Relaxed point defects in Pt4Sn5 (P63/mmc)

Each is one defect in a periodic cell, named by the atoms that it adds and removes. Nearby atoms may have rearranged, and its site needn't be the most stable one. Unless it was free, the lattice is the bulk crystal's, which may come from another functional.

One Pt vacancy (Pt31Sn40), relaxed in r2SCAN:
71
Lattice="-8.5176 0 0 4.2588 -7.3765 0 0 0 24.129" pbc="T T T"
Sn -4.259 -4.918 0.927
Sn 0 -4.918 0.918
Sn -6.388 -1.229 0.918
Sn -2.13 -1.229 0.918
Pt -2.128 -6.148 1.928
Pt 2.128 -6.148 1.928
Pt -4.259 -2.457 1.928
Pt 0 -2.459 1.924
Sn -2.128 -3.688 3.387
Sn 2.128 -3.688 3.387
Sn -4.259 0 3.387
Sn 0 -0.001 3.387
Pt -2.131 -6.146 4.683
Pt 2.131 -6.146 4.683
Pt -4.259 -2.46 4.683
Pt 0 -2.459 4.682
Sn -4.259 -4.918 6.035
Sn 0 -4.917 6.032
Sn -6.389 -1.23 6.032
Sn -2.129 -1.23 6.032
Pt -2.128 -6.148 7.39
Pt 2.128 -6.148 7.39
Pt -4.259 -2.457 7.39
Pt 0 -2.459 7.392
Sn -2.128 -3.688 8.682
Sn 2.128 -3.688 8.682
Sn -4.259 0 8.695
Sn 0 -0.001 8.682
Pt -2.133 -6.145 10.147
Pt 2.133 -6.145 10.147
Pt -4.259 -2.463 10.147
Pt 0 -2.459 10.148
Sn -4.259 -4.918 11.152
Sn 0 -4.924 11.163
Sn -6.382 -1.226 11.163
Sn -2.135 -1.226 11.163
Sn -2.166 -6.126 13.025
Sn 2.166 -6.126 13.025
Sn -4.259 -2.501 13.025
Sn 0 -2.459 13.016
Pt 0 -4.916 13.981
Pt -6.39 -1.23 13.981
Pt -2.128 -1.23 13.981
Pt -4.259 -4.918 14.188
Sn -4.259 0 15.434
Sn -4.259 -7.371 15.453
Sn -6.383 -3.691 15.453
Sn -2.135 -3.691 15.453
Pt 0 -4.921 16.745
Pt -6.385 -1.228 16.745
Pt -2.132 -1.228 16.745
Sn -2.136 -6.143 18.106
Sn 2.136 -6.143 18.106
Sn -4.259 -2.467 18.106
Sn 0 -2.459 18.104
Pt -4.259 -4.918 19.308
Pt 0 -4.921 19.453
Pt -6.386 -1.228 19.453
Pt -2.132 -1.228 19.453
Sn -4.259 -7.345 20.721
Sn -6.361 -3.704 20.721
Sn -2.156 -3.704 20.721
Sn -4.259 0 20.708
Pt -4.259 -4.918 22.18
Pt 0 -4.923 22.19
Pt -6.383 -1.227 22.19
Pt -2.134 -1.227 22.19
Sn -2.133 -6.145 23.192
Sn 2.133 -6.145 23.192
Sn -4.259 -2.463 23.192
Sn 0 -2.459 23.184

One Sn vacancy (Pt32Sn39), relaxed in r2SCAN:
71
Lattice="-8.5176 0 0 4.2588 -7.3765 0 0 0 24.129" pbc="T T T"
Sn 0 -4.926 0.902
Sn -6.381 -1.225 0.902
Sn -2.137 -1.225 0.902
Pt 0 -2.459 1.897
Pt -2.081 -6.175 1.951
Pt 2.081 -6.175 1.951
Pt -4.259 -2.403 1.951
Sn -4.259 -7.335 3.276
Sn -6.352 -3.709 3.276
Sn -2.165 -3.709 3.276
Sn -4.259 0 3.447
Pt 0 -2.459 4.637
Pt -2.147 -6.137 4.681
Pt 2.147 -6.137 4.681
Pt -4.259 -2.479 4.681
Sn -4.259 -4.918 6.028
Sn 0 -4.899 5.998
Sn -6.405 -1.239 5.998
Sn -2.113 -1.239 5.998
Pt -2.126 -6.149 7.376
Pt 2.126 -6.149 7.376
Pt -4.259 -2.455 7.376
Pt 0 -2.459 7.361
Sn -2.129 -3.688 8.663
Sn 2.129 -3.688 8.663
Sn -4.259 0 8.656
Sn 0 0 8.663
Pt -2.129 -6.147 10.13
Pt 2.129 -6.147 10.13
Pt -4.259 -2.459 10.13
Pt 0 -2.459 10.123
Sn -4.259 -4.918 11.135
Sn 0 -4.916 11.131
Sn -6.389 -1.23 11.131
Sn -2.128 -1.23 11.131
Sn -2.123 -6.151 12.987
Sn 2.123 -6.151 12.987
Sn -4.259 -2.452 12.987
Sn 0 -2.459 12.993
Pt -4.259 -4.918 13.963
Pt 0 -4.916 14.003
Pt -6.389 -1.23 14.003
Pt -2.128 -1.23 14.003
Sn -2.13 -3.688 15.447
Sn 2.13 -3.688 15.447
Sn 0 0 15.447
Sn -4.259 0 15.452
Pt -4.259 -4.918 16.704
Pt 0 -4.917 16.762
Pt -6.389 -1.23 16.762
Pt -2.129 -1.23 16.762
Sn -2.12 -6.152 18.106
Sn 2.12 -6.152 18.106
Sn 0 -2.459 18.115
Sn -4.259 -2.448 18.106
Pt -4.259 -4.918 19.369
Pt 0 -4.927 19.478
Pt -6.381 -1.225 19.478
Pt -2.137 -1.225 19.478
Sn -2.124 -3.685 20.747
Sn 2.124 -3.685 20.747
Sn 0 -0.006 20.747
Sn -4.259 0 20.877
Pt -4.259 -4.918 22.063
Pt 0 -4.962 22.253
Pt -6.35 -1.207 22.253
Pt -2.168 -1.207 22.253
Sn 0 -2.459 23.179
Sn -2.285 -6.057 23.35
Sn 2.285 -6.057 23.35
Sn -4.259 -2.639 23.35

One interstitial H atom (HPt32Sn40), relaxed in r2SCAN with the lattice free:
73
Lattice="-4.2526 -7.3925 0 -8.5284 0.0134 0 0 0 -24.1156" pbc="T T T"
Sn -8.517 -4.919 -23.18
Sn -4.254 -4.929 -23.181
Sn -6.384 -1.221 -23.182
Sn -2.124 -1.233 -23.18
Pt -10.65 -6.15 -22.191
Pt -6.387 -6.161 -22.189
Pt -8.519 -2.454 -22.19
Pt -4.257 -2.465 -22.191
Sn -10.654 -3.687 -20.72
Sn -6.39 -3.694 -20.721
Sn -8.529 0.009 -20.721
Sn -4.265 0.002 -20.72
Pt -10.648 -6.152 -19.439
Pt -6.384 -6.159 -19.438
Pt -8.521 -2.455 -19.439
Pt -4.258 -2.463 -19.439
Sn -8.515 -4.92 -18.088
Sn -4.25 -4.927 -18.088
Sn -6.389 -1.224 -18.088
Sn -2.124 -1.231 -18.088
Pt -10.648 -6.152 -16.737
Pt -6.384 -6.159 -16.737
Pt -8.521 -2.455 -16.737
Pt -4.258 -2.463 -16.737
Sn -10.654 -3.687 -15.456
Sn -6.39 -3.694 -15.455
Sn -8.529 0.009 -15.455
Sn -4.265 0.002 -15.456
Pt -10.65 -6.15 -13.984
Pt -6.387 -6.161 -13.986
Pt -8.519 -2.454 -13.985
Pt -4.257 -2.465 -13.984
Sn -8.517 -4.919 -12.995
Sn -4.254 -4.929 -12.995
Sn -6.384 -1.221 -12.994
Sn -2.124 -1.233 -12.995
Sn -6.39 -6.162 -11.143
Sn -10.655 -6.146 -11.136
Sn -8.515 -2.452 -11.142
Sn -4.256 -2.471 -11.136
Pt -8.517 -4.917 -10.146
Pt -4.264 -4.935 -10.136
Pt -6.38 -1.219 -10.147
Pt -2.122 -1.234 -10.146
Sn -10.622 -3.668 -8.695
Sn -6.394 -3.697 -8.685
Sn -4.257 0.006 -8.708
Sn -0.005 -0.006 -8.685
Pt -8.505 -4.932 -7.387
Pt -4.227 -4.914 -7.411
Pt -6.431 -1.249 -7.402
Pt -2.129 -1.216 -7.387
Sn -10.518 -6.27 -6.03
Sn -6.371 -6.151 -6.03
H -3.336 -4.399 -6.03
Sn -8.544 -2.469 -6.03
Sn -4.294 -2.291 -6.03
Pt -8.505 -4.932 -4.673
Pt -6.431 -1.249 -4.658
Pt -2.129 -1.216 -4.673
Pt -4.227 -4.914 -4.649
Sn -10.622 -3.668 -3.365
Sn -6.394 -3.697 -3.375
Sn -4.257 0.006 -3.352
Sn -0.005 -0.006 -3.375
Pt -8.517 -4.917 -1.914
Pt -4.264 -4.935 -1.924
Pt -6.38 -1.219 -1.914
Pt -2.122 -1.234 -1.914
Sn -6.39 -6.162 -0.917
Sn -10.655 -6.146 -0.925
Sn -8.515 -2.452 -0.918
Sn -4.256 -2.471 -0.925
